Relaxed structures: Fm-3m KCl(100) on C2/c SrGa4O7(001)

6 cells of KCl(100) on 2 of SrGa4O7(001), with [011] along [010]; the film is strained by +4.4% and +1.7% in the plane and −0.6% along its normal. The learned potential PET-MAD placed the film on the substrate, for up to three pairs of terminations. DFT then relaxed up to 6 Å on each side of the interface, with the rest of the substrate held and the rest of the film rigid, and the same atoms of each slab alone.

The interface (36 Cl, 56 Ga, 36 K, 98 O and 14 Sr atoms), relaxed in r2SCAN+rVV10:
240
Lattice="-5.2046 7.6028 0 -11.1062 -7.6028 0 0 0 50.4" pbc="T T F"
O -10.583 -6.474 7.225
O -7.632 1.129 7.225
O -13.192 -4.371 7.444
O -10.241 3.232 7.444
O -14.925 -1.844 7.528
O -6.769 -1.844 7.528
O -9.663 -0.719 7.806
O -1.508 -0.719 7.806
Ga -7.826 -0.528 7.973
Ga -4.875 7.075 7.973
Sr -11.089 1.294 8.055
Sr -2.934 1.294 8.055
Ga -9.661 -5.395 8.202
Ga -6.71 2.208 8.202
Ga -13.773 -2.962 8.307
Ga -5.617 -2.962 8.307
Ga -10.416 -2.104 8.617
Ga -7.465 5.499 8.617
O -9.627 -3.702 8.683
O -6.676 3.9 8.683
O -12.212 -1.937 8.965
O -4.057 -1.937 8.965
O -13.505 1.517 9.233
O -5.35 1.517 9.233
O -15.793 -0.243 9.942
O -7.638 -0.243 9.942
O -6.243 -3.457 10.03
O -3.292 4.146 10.03
O -10.115 1.445 10.316
O -1.96 1.445 10.316
O -10.132 -1.607 10.601
Ga -14.207 0.477 10.601
Ga -6.051 0.477 10.601
O -7.181 5.996 10.601
Ga -12.023 -1.862 10.82
Ga -3.867 -1.862 10.82
Sr -8.47 -3.784 10.889
Ga -9.21 0.005 10.89
Ga -1.055 0.005 10.89
Sr -5.519 3.819 10.889
Ga -10.556 3.009 11.126
Ga -2.4 3.009 11.126
O -13.035 -0.568 11.508
O -4.88 -0.568 11.508
O -12.104 -3.476 11.74
O -9.153 4.127 11.74
O -9.412 -5.888 11.922
O -6.462 1.714 11.922
O -11.658 2.656 12.554
O -3.503 2.656 12.554
O -8.88 0.219 12.748
O -0.724 0.219 12.748
O -8.101 -2.674 13.032
O -5.15 4.928 13.032
Ga -10.503 -6.203 13.342
Ga -7.553 1.399 13.342
Ga -11.843 -3.199 13.578
O -11.027 -1.565 13.613
O -2.871 -1.565 13.613
Ga -9.208 -1.395 13.649
Sr -12.466 0.538 13.613
Sr -4.311 0.538 13.613
Ga -8.892 4.404 13.578
Ga -6.257 6.208 13.649
Ga -6.892 -3.731 13.885
Ga -3.941 3.872 13.885
O -11.051 -4.694 14.195
O -8.1 2.909 14.195
O -13.467 -2.921 14.479
O -5.311 -2.921 14.479
O -14.733 0.551 14.672
O -6.578 0.551 14.672
O -7.584 -4.663 15.3
O -4.633 2.94 15.3
O -8.85 -1.191 15.494
O -5.9 6.412 15.494
O -11.266 0.582 15.778
O -3.111 0.582 15.778
Ga -15.426 -0.381 16.088
Ga -7.27 -0.381 16.088
Ga -13.109 -2.716 16.324
Ga -4.954 -2.716 16.324
Sr -9.851 -4.649 16.359
O -11.291 -2.547 16.359
Ga -10.474 -0.913 16.395
Ga -2.319 -0.913 16.395
Sr -6.901 2.953 16.359
O -8.34 5.056 16.359
Ga -11.814 2.092 16.631
Ga -3.659 2.092 16.631
O -14.216 -1.437 16.941
O -6.061 -1.437 16.941
O -10.487 3.272 17.225
O -2.332 3.272 17.225
O -10.659 -6.768 17.419
O -7.708 0.835 17.419
O -12.933 1.783 18.046
O -4.778 1.783 18.046
O -10.154 -0.653 18.24
O -1.999 -0.653 18.24
O -9.376 -3.547 18.524
O -6.425 4.056 18.524
Ga -8.828 0.527 18.834
Ga -0.672 0.527 18.834
Ga -13.118 -4.072 19.07
O -12.302 -2.438 19.106
O -4.146 -2.438 19.106
Ga -10.483 -2.268 19.141
Sr -13.741 -0.335 19.106
Sr -5.585 -0.335 19.106
Ga -10.167 3.531 19.07
Ga -7.532 5.335 19.141
Ga -8.167 -4.604 19.377
Ga -5.216 2.999 19.377
O -12.326 -5.566 19.687
O -9.375 2.036 19.687
O -6.586 -3.794 19.971
O -3.636 3.809 19.971
O -16.008 -0.322 20.165
O -7.853 -0.322 20.165
O -8.845 -5.452 20.832
O -5.884 2.038 20.767
O -10.151 -2.053 20.986
O -7.171 5.494 20.993
O -12.426 -0.155 21.103
O -4.353 -0.348 21.325
Ga -8.567 -1.261 21.576
Ga -5.607 6.344 21.562
Ga -11.861 -1.754 21.724
Ga -6.193 -3.584 21.804
O -12.58 -3.42 21.767
Ga -3.283 3.962 21.787
Sr -11.166 -5.53 21.865
Ga -3.515 -1.783 22.012
Sr -8.183 2.022 21.963
O -9.595 4.204 22.018
Ga -4.876 1.208 22.093
Ga -12.986 1.28 22.063
O -7.371 -2.356 22.417
O -4.345 5.297 22.353
O -11.642 2.41 22.75
O -3.516 2.365 22.683
O -0.86 -0.022 22.827
O -9.066 -0.206 23.049
O -14.157 0.973 23.445
O -6.181 1.01 23.354
O -11.915 -1.352 23.54
O -3.025 -1.658 23.834
O -10.823 -4.555 24.19
Ga -10.473 -0.384 24.24
Sr -14.806 -1.256 24.387
Ga -1.704 -0.361 24.442
O -7.899 2.903 24.491
Ga -11.597 -2.959 24.642
Ga -3.166 2.67 24.566
Ga -9.267 -5.317 24.665
Sr -7.585 -1.753 24.732
Ga -6.21 2.209 24.715
Ga -11.448 2.7 24.661
O -13.389 -3.32 24.773
Ga -8.749 4.472 24.799
O -5.349 -3.311 25.006
O -7.907 -4.224 25.117
O -10.818 1.095 25.237
O -2.568 1.089 25.155
O -4.818 3.234 25.16
O -10.188 -1.895 25.341
O -5.73 6.565 25.61
Cl -6.165 0.685 26.485
Cl -14.54 0.917 26.631
K -8.901 1.878 27.099
Cl -8.085 4.883 27.082
K -4.926 4.699 27.235
K -1.332 0.909 27.346
K -11.624 -0.431 27.467
K -9.313 -3.845 27.66
Cl -12.369 -3.505 27.776
K -5.683 -2.063 27.798
Cl -8.556 -1.046 27.927
Cl -11.625 2.677 28.034
Cl -1.929 0.739 30.609
Cl -4.63 4.648 30.586
K -12.524 -3.612 30.736
K -5.128 1.457 30.716
Cl -8.215 2.105 30.728
K -7.729 5.201 30.709
Cl -9.389 -4.274 30.808
Cl -5.578 -1.671 30.816
K -8.816 -1.06 30.845
Cl -11.984 -0.467 30.761
K -15.048 0.214 30.761
K -11.396 2.677 30.892
K -9.356 -4.256 33.858
Cl -12.508 -3.622 33.858
K -5.654 -1.722 33.858
Cl -8.806 -1.088 33.858
K -11.958 -0.455 33.858
Cl -15.11 0.179 33.858
K -1.952 0.813 33.858
Cl -5.104 1.446 33.858
K -8.256 2.08 33.858
Cl -11.408 2.713 33.858
K -4.554 4.614 33.858
Cl -7.706 5.248 33.858
Cl -9.356 -4.256 36.959
K -12.508 -3.622 36.959
Cl -5.654 -1.722 36.959
K -8.806 -1.088 36.959
Cl -11.958 -0.455 36.959
K -15.11 0.179 36.959
Cl -1.952 0.813 36.959
K -5.104 1.446 36.959
Cl -8.256 2.08 36.959
K -11.408 2.713 36.959
Cl -4.554 4.614 36.959
K -7.706 5.248 36.959
K -9.343 -4.248 40.066
Cl -12.513 -3.625 40.064
K -5.641 -1.714 40.066
Cl -8.811 -1.091 40.064
K -11.945 -0.447 40.066
Cl -15.115 0.176 40.064
K -1.939 0.82 40.066
Cl -5.109 1.443 40.064
K -8.243 2.087 40.066
Cl -11.413 2.71 40.064
K -4.541 4.622 40.066
Cl -7.711 5.245 40.064
K -12.506 -3.623 43.143
K -8.803 -1.089 43.143
K -15.108 0.178 43.143
K -5.101 1.445 43.143
K -11.406 2.713 43.143
K -7.704 5.247 43.143
Cl -9.355 -4.26 43.167
Cl -5.653 -1.725 43.167
Cl -11.957 -0.458 43.167
Cl -1.951 0.809 43.167
Cl -8.255 2.076 43.167
Cl -4.553 4.61 43.167

The strained slab of Fm-3m KCl(100) alone (36 Cl and 36 K atoms), relaxed in r2SCAN+rVV10:
72
Lattice="-5.2046 7.6028 0 -11.1062 -7.6028 0 0 0 28.8" pbc="T T F"
Cl -12.502 -3.627 6.647
Cl -8.803 -1.088 6.642
Cl -15.106 0.173 6.643
Cl -5.098 1.443 6.644
Cl -11.41 2.712 6.647
K -9.352 -4.257 6.67
K -5.647 -1.725 6.674
K -11.952 -0.456 6.672
K -1.947 0.804 6.676
K -8.253 2.082 6.675
K -4.543 4.615 6.674
Cl -7.7 5.247 6.652
Cl -9.353 -4.258 9.745
K -12.501 -3.628 9.74
Cl -5.652 -1.722 9.743
K -8.8 -1.089 9.736
Cl -11.957 -0.461 9.747
K -15.1 0.18 9.738
Cl -1.952 0.797 9.743
K -5.097 1.447 9.737
Cl -8.255 2.077 9.743
K -11.403 2.718 9.741
Cl -4.55 4.612 9.746
K -7.7 5.257 9.744
K -9.356 -4.259 12.849
Cl -12.508 -3.625 12.849
K -5.654 -1.725 12.849
Cl -8.806 -1.091 12.849
K -11.959 -0.458 12.849
Cl -15.111 0.176 12.849
K -1.952 0.81 12.849
Cl -5.104 1.443 12.849
K -8.257 2.077 12.849
Cl -11.409 2.71 12.849
K -4.555 4.611 12.849
Cl -7.707 5.245 12.849
Cl -9.356 -4.259 15.951
K -12.508 -3.625 15.951
Cl -5.654 -1.725 15.951
K -8.806 -1.091 15.951
Cl -11.959 -0.458 15.951
K -15.111 0.176 15.951
Cl -1.952 0.81 15.951
K -5.104 1.443 15.951
Cl -8.257 2.077 15.951
K -11.409 2.71 15.951
Cl -4.555 4.611 15.951
K -7.707 5.245 15.951
K -9.344 -4.251 19.058
Cl -12.514 -3.628 19.056
K -5.641 -1.717 19.058
Cl -8.812 -1.094 19.056
K -11.946 -0.45 19.058
Cl -15.116 0.173 19.056
K -1.94 0.817 19.058
Cl -5.11 1.44 19.056
K -8.244 2.084 19.058
Cl -11.414 2.707 19.056
K -4.542 4.619 19.058
Cl -7.712 5.242 19.056
K -12.506 -3.626 22.135
K -8.804 -1.092 22.135
K -15.108 0.175 22.135
K -5.102 1.442 22.135
K -11.406 2.71 22.135
K -7.704 5.244 22.135
Cl -9.355 -4.263 22.158
Cl -5.653 -1.728 22.158
Cl -11.958 -0.461 22.158
Cl -1.951 0.806 22.158
Cl -8.255 2.073 22.158
Cl -4.553 4.607 22.158
